Relaxed point defects in W2C (P-31m)

Each is one defect in a periodic cell, named by the atoms that it adds and removes. Nearby atoms may have rearranged, and its site needn't be the most stable one. Unless it was free, the lattice is the bulk crystal's, which may come from another functional.

Al in place of one W atom (AlC24W47), relaxed in r2SCAN:
72
Lattice="0 0 9.488 5.2264 9.0524 0 -10.4528 0 0" pbc="T T T"
C -5.213 0 0.024
C 0.001 0 0.047
Al -8.622 0 1.072
W -3.492 0 1.189
W -6.113 1.521 1.175
W -0.91 1.523 1.156
W -3.471 3.03 1.184
W 1.746 3.06 1.193
W -6.119 4.53 1.184
W -0.893 4.522 1.184
W -3.48 5.993 1.193
W 1.755 6.022 1.184
W -0.887 7.532 1.175
W 4.317 7.529 1.156
C -7.86 1.495 2.332
C -2.634 7.558 2.332
C -2.614 1.507 2.393
C -5.226 3.02 2.378
C -0.009 2.999 2.368
C 0.001 6.033 2.378
C -5.235 6.053 2.368
C 2.612 7.546 2.393
W -6.96 0 3.546
W -1.742 0 3.594
W -9.54 1.512 3.57
W -4.364 1.502 3.578
W -6.982 3.008 3.557
W -1.747 3.02 3.576
W -4.344 4.533 3.558
W 0.883 4.519 3.558
W -1.755 6.044 3.557
W 3.479 6.032 3.576
W -4.314 7.54 3.57
W 0.862 7.55 3.578
C -10.431 0 4.723
C -5.244 0 4.743
C -7.839 4.519 4.742
C -2.613 4.534 4.742
W -8.717 0 5.926
W -3.49 0 5.914
W -6.095 1.501 5.928
W -0.863 1.507 5.915
W -8.699 3.023 5.917
W -3.487 3.03 5.916
W -6.1 4.532 5.921
W -0.874 4.52 5.921
W -3.473 6.029 5.917
W 1.74 6.022 5.916
W -6.089 7.546 5.915
W -0.869 7.552 5.928
C -7.846 1.504 7.131
C -2.614 1.511 7.104
C -5.231 3.019 7.119
C 0.005 3.004 7.127
C -5.221 6.049 7.127
C -0.004 6.034 7.119
C -2.619 7.548 7.131
C 2.613 7.542 7.104
W -6.936 0 8.304
W -1.734 0 8.306
W -4.359 1.499 8.314
W 0.855 1.48 8.332
W -6.969 3.01 8.325
W -1.746 3.009 8.317
W -4.353 4.534 8.311
W 0.873 4.519 8.311
W -1.743 6.042 8.325
W 3.48 6.044 8.317
W -4.371 7.572 8.332
W 0.868 7.553 8.314
C -2.609 4.518 9.466
C 2.617 4.534 9.466

Al in place of one C atom (AlC23W48), relaxed in r2SCAN:
72
Lattice="0 0 9.488 5.2264 9.0524 0 -10.4528 0 0" pbc="T T T"
W -1.055 1.412 1.019
W -8.535 2.906 1.019
W -0.862 4.734 1.019
W -6.045 1.498 1.181
W -3.481 3.028 1.18
W -6.107 4.539 1.174
W -3.491 6.02 1.174
W 1.749 6.027 1.18
W -6.082 7.545 1.174
W -0.888 7.594 1.181
W 1.706 9.013 1.181
W -3.495 9.05 1.18
C -7.783 1.476 2.372
C -2.67 1.476 2.372
C -5.226 3.039 2.372
Al 0 3.017 2.372
C -5.226 6.035 2.372
C 0 6.101 2.372
C -2.631 7.533 2.372
C 2.631 7.533 2.372
W -4.408 1.498 3.563
W -6.972 3.028 3.564
W -4.346 4.539 3.57
W -6.962 6.02 3.57
W -1.749 6.027 3.564
W -4.371 7.545 3.57
W 0.888 7.594 3.563
W -1.706 9.013 3.563
W 3.495 9.05 3.564
W -9.397 1.412 3.725
W -1.918 2.906 3.725
W 0.862 4.734 3.725
C -5.226 0 4.761
C -7.811 4.518 4.765
C -2.621 4.555 4.765
C 5.205 9.031 4.765
W -6.079 1.512 5.918
W -0.883 1.489 5.932
W -8.688 3.017 5.932
W -3.483 3.025 5.944
W -6.102 4.529 5.933
W -0.883 4.546 5.932
W -3.484 6.03 5.933
W 1.747 6.03 5.944
W -6.093 7.547 5.933
W -0.883 7.558 5.918
W 1.735 9.035 5.918
W -3.491 9.05 5.944
C -7.814 1.494 7.116
C -2.639 1.494 7.116
C -5.226 3.017 7.116
C 0 3.017 7.116
C -5.226 6.035 7.116
C 0 6.065 7.116
C -2.613 7.544 7.116
C 2.613 7.544 7.116
W -9.57 1.489 8.3
W -4.374 1.512 8.314
W -6.97 3.025 8.288
W -1.765 3.017 8.3
W -4.351 4.529 8.299
W 0.883 4.546 8.3
W -6.969 6.03 8.299
W -1.747 6.03 8.288
W -4.36 7.547 8.299
W 0.883 7.558 8.314
W -1.735 9.035 8.314
W 3.491 9.05 8.288
C -5.226 0 9.471
C -2.642 4.518 9.467
C 2.621 4.555 9.467
C -5.205 9.031 9.467
